Crystal record: Y2Zn8InGa (Immm)

This crystal was built from YCu4Ga (Cmmm; itself a constructed crystal) by replacing Cu by Zn, then replacing 50% of the Ga by In in an ordered pattern.

Method
The geometry is from r2SCAN (VASP, 450 eV cutoff) under symmetry constraints. Values from the machine-learned potential PET-OMAD-S follow a separate relaxation.

Computing times, on virtual CPUs of a shared Intel Xeon server
Method | k-points | One run
r2SCAN (VASP) | 6×6×6 | not given
r2SCAN (GPAW) | 6×6×6 | 15 min on 8 CPUs
rMS-RPBEl (VASP) | 6×6×6 | not given
PET-OMAD-S | n/a | under 1 s on 1 CPU
One run is the wall time to compute the 12-atom cell from scratch, at fixed geometry with those k-points, plus any analysis of its bands, orbitals and charges, which differs between methods.

The density of states is a broadened average over interpolated bands, and can be 20% or more from the value at the Fermi level itself.

Structure
data_Y2Zn8InGa
_symmetry_space_group_name_H-M 'Immm'
_symmetry_Int_Tables_number 71
_cell_length_a 5.157
_cell_length_b 8.425
_cell_length_c 9.724
_cell_angle_alpha 90
_cell_angle_beta 90
_cell_angle_gamma 90
loop_
_atom_site_label
_atom_site_fract_x
_atom_site_fract_y
_atom_site_fract_z
Zn1 0.2483 0 0.2399
Zn2 0 0.2501 0.3139
In1 0 0 0.5
Ga1 0.5 0 0
Y1 0 0.2415 0

Properties
Method | Formation energy (eV/atom) | Volume per atom (Å³) | Bulk modulus (GPa) | Density of states within 0.4 eV of E_F (states/eV per atom)
r2SCAN | −0.317 | 17.60 | n/a | 0.32
PET-OMAD-S | −0.305 | 17.24 | 81 | n/a

It has no band gap in r2SCAN, and the states at the Fermi level are mainly Y d and Zn p.

Stability
At 0 K, PET-OMAD-S finds no imaginary vibration in a supercell of 24 atoms. Its r2SCAN energy of mixing from YZn4Ga and YZn4In in the Cmmm structure is +4 meV/atom.